Relaxed structures: F-43m BeS(110) on Fd-3m Y2Ti2O7(110)

4 cells of BeS(110) on 1 of Y2Ti2O7(110), with [1-10] along [1-10]; the film is strained by +3.6% and +3.6% in the plane and −1.3% along its normal. The learned potential PET-MAD placed the film on the substrate, for up to three pairs of terminations. DFT then relaxed up to 6 Å on each side of the interface, with the rest of the substrate held and the rest of the film rigid, and the same atoms of each slab alone.

The interface (44 Be, 84 O, 44 S, 24 Ti and 24 Y atoms), relaxed in r2SCAN+rVV10:
220
Lattice="7.1271 0 0 0 10.0793 0 0 0 53.76" pbc="T T F"
O 2 2.576 6.639
O 5.124 2.575 6.636
Ti 3.562 3.559 6.992
Y 7.125 4.025 6.956
O 2.16 5.068 7.173
O 4.972 5.071 7.174
O 0.002 5.932 8.259
O 0 9.928 8.531
O 3.562 0.152 8.581
Y 1.793 1.359 8.614
Y 5.333 1.358 8.614
O 3.564 7.019 8.571
O 7.126 2.785 8.652
O 3.563 3.017 8.708
Ti 1.869 6.147 8.665
Ti 5.257 6.149 8.663
O 1.45 7.645 9.925
O 5.677 7.645 9.925
O 2 5.03 10.096
O 5.125 5.031 10.094
Y 3.565 8.757 10.114
Ti 0 8.946 10.094
Y 0.001 3.649 10.611
Ti 3.565 3.728 10.568
O 1.444 0.04 10.726
O 5.68 0.04 10.723
O 2.118 2.55 10.77
O 5.009 2.55 10.771
O 3.562 7.64 12.109
O 3.566 0.519 12.235
Ti 1.795 1.181 12.204
Ti 5.347 1.183 12.205
O 0 2.076 12.217
O 3.563 4.652 12.166
O 7.125 5.097 12.223
Y 5.402 6.449 12.171
Y 1.722 6.451 12.169
O 7.126 8.039 12.172
O 1.461 0 13.649
O 5.666 0 13.649
O 2.103 2.52 13.649
O 5.024 2.52 13.649
Y 0 3.78 13.97
Ti 3.564 3.78 13.97
Ti 0 8.819 13.97
Y 3.564 8.819 13.97
O 2.103 5.04 14.291
O 5.024 5.04 14.291
O 1.461 7.559 14.291
O 5.666 7.559 14.291
O 3.564 0 15.752
Y 1.782 1.26 15.752
Y 5.345 1.26 15.752
O 0 2.52 15.752
O 3.564 2.974 15.752
O 0 5.494 15.752
Ti 1.782 6.3 15.752
Ti 5.345 6.3 15.752
O 3.564 7.106 15.752
O 0 9.625 15.752
O 2.103 5.04 17.213
O 5.024 5.04 17.213
O 1.461 7.559 17.213
O 5.666 7.559 17.213
Y 0 3.78 17.534
Ti 3.564 3.78 17.534
Ti 0 8.819 17.534
Y 3.564 8.819 17.534
O 1.461 0 17.854
O 5.666 0 17.854
O 2.103 2.52 17.854
O 5.024 2.52 17.854
O 3.564 0.454 19.315
Ti 1.782 1.26 19.315
Ti 5.345 1.26 19.315
O 0 2.066 19.315
O 3.564 4.586 19.315
O 0 5.04 19.315
Y 1.782 6.3 19.315
Y 5.345 6.3 19.315
O 3.564 7.559 19.315
O 0 8.013 19.315
O 1.461 0 20.776
O 5.666 0 20.776
O 2.103 2.52 20.776
O 5.024 2.52 20.776
Y 0 3.78 21.097
Ti 3.564 3.78 21.097
Ti 0 8.819 21.097
Y 3.564 8.819 21.097
O 2.103 5.04 21.418
O 5.024 5.04 21.418
O 1.461 7.559 21.418
O 5.666 7.559 21.418
O 3.558 0.006 22.874
Y 1.851 1.393 22.854
Y 5.298 1.369 22.874
O 0.01 2.579 22.933
O 3.572 2.986 22.865
O 7.118 5.516 22.867
Ti 1.765 6.238 22.86
Ti 5.344 6.247 22.85
O 3.571 7.1 22.863
O 7.093 9.646 22.897
O 1.386 7.629 24.189
O 2.172 5.065 24.267
O 5.037 5.119 24.38
O 5.654 7.585 24.382
Y 3.468 8.623 24.521
Ti 0 8.752 24.536
Y 0.058 3.846 24.838
O 1.551 0.011 24.915
O 5.541 0.018 24.92
Ti 3.57 3.965 24.917
O 2.116 2.636 25.049
O 5.042 2.638 25.022
Ti 5.409 1.22 26.244
Ti 1.699 1.203 26.269
O 0.004 2.045 26.413
Y 5.395 6.408 26.444
O 0.09 5.256 26.465
O 3.468 7.71 26.515
O 0.05 8.08 26.483
O 3.597 4.824 26.555
O 3.561 0.968 26.715
Y 1.883 6.182 27.178
O 1.418 0.039 27.715
O 5.704 0.038 27.713
Ti 7.107 8.909 28.086
Y 3.57 9.223 28.125
O 5.536 7.722 28.605
O 1.578 7.809 28.776
Be 5.409 6.874 29.914
S 3.505 5.788 29.987
S 0.011 5.657 30.096
Be 1.675 6.988 30.12
S 7.104 0.705 30.257
S 3.542 0.815 30.299
Be 1.714 1.702 30.672
Be 5.369 1.711 30.669
Be 3.527 4.596 31.718
Be 7.109 4.555 31.807
S 5.324 8.273 31.81
S 1.757 3.302 31.878
S 5.32 3.315 31.869
S 1.753 8.299 31.87
Be 3.555 9.466 31.944
Be 7.088 9.485 31.939
S 3.539 5.779 33.521
Be 5.318 7.03 33.528
S 3.543 0.747 33.584
S 7.1 0.758 33.589
Be 1.763 1.997 33.596
Be 5.317 2.005 33.592
S 7.103 5.786 33.555
Be 1.76 7.021 33.553
S 1.76 3.273 35.255
S 5.324 3.273 35.255
Be 3.541 4.516 35.255
Be 7.105 4.516 35.255
S 1.76 8.313 35.255
S 5.324 8.313 35.255
Be 3.541 9.555 35.255
Be 7.105 9.555 35.255
S 3.542 0.753 36.953
S 7.106 0.753 36.953
Be 1.759 1.996 36.953
Be 5.323 1.996 36.953
S 3.542 5.793 36.953
S 7.106 5.793 36.953
Be 1.759 7.036 36.953
Be 5.323 7.036 36.953
S 1.76 3.273 38.651
S 5.324 3.273 38.651
Be 3.541 4.516 38.651
Be 7.105 4.516 38.651
S 1.76 8.313 38.651
S 5.324 8.313 38.651
Be 3.541 9.555 38.651
Be 7.105 9.555 38.651
S 3.542 0.753 40.349
S 7.106 0.753 40.349
Be 1.759 1.996 40.349
Be 5.323 1.996 40.349
S 3.542 5.793 40.349
S 7.106 5.793 40.349
Be 1.759 7.036 40.349
Be 5.323 7.036 40.349
S 1.76 3.273 42.047
S 5.324 3.273 42.047
Be 3.541 4.516 42.047
Be 7.105 4.516 42.047
S 1.76 8.313 42.047
S 5.324 8.313 42.047
Be 3.541 9.555 42.047
Be 7.105 9.555 42.047
S 3.544 0.743 43.739
S 7.107 0.743 43.739
Be 1.761 1.99 43.718
Be 5.325 1.99 43.718
S 3.544 5.783 43.739
S 7.107 5.783 43.739
Be 1.761 7.03 43.718
Be 5.325 7.03 43.718
S 1.76 3.275 45.439
S 5.324 3.275 45.439
S 1.76 8.314 45.439
S 5.324 8.314 45.439
Be 3.541 4.511 45.473
Be 7.105 4.511 45.473
Be 3.541 9.55 45.473
Be 7.105 9.55 45.473
Be 1.76 1.64 46.694
Be 5.323 1.64 46.694
Be 1.76 6.68 46.694
Be 5.323 6.68 46.694
S 3.542 0.717 47.161
S 7.106 0.717 47.161
S 3.542 5.757 47.161
S 7.106 5.757 47.161

The strained slab of F-43m BeS(110) alone (44 Be and 44 S atoms), relaxed in r2SCAN+rVV10:
88
Lattice="7.1271 0 0 0 10.0793 0 0 0 30.24" pbc="T T F"
S 3.554 0.771 6.604
S 7.117 0.771 6.604
S 3.553 5.811 6.604
S 7.117 5.811 6.604
Be 1.772 1.703 7.046
Be 5.336 1.703 7.046
Be 1.772 6.743 7.046
Be 5.335 6.742 7.046
S 1.772 3.316 8.323
S 5.335 3.316 8.323
Be 3.554 4.552 8.281
Be 7.117 4.552 8.281
S 1.772 8.355 8.323
S 5.335 8.355 8.323
Be 3.554 9.592 8.281
Be 7.117 9.591 8.281
S 3.553 0.779 10.029
S 7.117 0.779 10.029
Be 1.772 2.031 10.045
Be 5.336 2.031 10.045
S 3.553 5.819 10.029
S 7.117 5.819 10.029
Be 1.772 7.071 10.045
Be 5.335 7.071 10.045
S 1.772 3.311 11.723
S 5.336 3.311 11.723
Be 3.553 4.553 11.723
Be 7.116 4.553 11.723
S 1.772 8.35 11.723
S 5.336 8.35 11.723
Be 3.553 9.593 11.723
Be 7.116 9.593 11.723
S 3.554 0.791 13.421
S 7.117 0.791 13.421
Be 1.771 2.033 13.421
Be 5.335 2.033 13.421
S 3.554 5.831 13.421
S 7.117 5.831 13.421
Be 1.771 7.073 13.421
Be 5.335 7.073 13.421
S 1.772 3.311 15.119
S 5.336 3.311 15.119
Be 3.553 4.553 15.119
Be 7.116 4.553 15.119
S 1.772 8.35 15.119
S 5.336 8.35 15.119
Be 3.553 9.593 15.119
Be 7.116 9.593 15.119
S 3.554 0.791 16.817
S 7.117 0.791 16.817
Be 1.771 2.033 16.817
Be 5.335 2.033 16.817
S 3.554 5.831 16.817
S 7.117 5.831 16.817
Be 1.771 7.073 16.817
Be 5.335 7.073 16.817
S 1.772 3.311 18.515
S 5.336 3.311 18.515
Be 3.553 4.553 18.515
Be 7.116 4.553 18.515
S 1.772 8.35 18.515
S 5.336 8.35 18.515
Be 3.553 9.593 18.515
Be 7.116 9.593 18.515
S 3.555 0.781 20.206
S 7.119 0.781 20.206
Be 1.773 2.027 20.186
Be 5.336 2.027 20.186
S 3.555 5.82 20.206
S 7.119 5.82 20.206
Be 1.773 7.067 20.186
Be 5.336 7.067 20.186
S 1.772 3.312 21.907
S 5.335 3.312 21.907
Be 3.553 4.548 21.94
Be 7.117 4.548 21.94
S 1.772 8.352 21.907
S 5.335 8.352 21.907
Be 3.553 9.588 21.94
Be 7.117 9.588 21.94
Be 1.771 1.678 23.161
Be 5.335 1.678 23.161
Be 1.771 6.717 23.161
Be 5.335 6.717 23.161
S 3.554 0.755 23.628
S 7.118 0.755 23.628
S 3.554 5.794 23.628
S 7.118 5.794 23.628
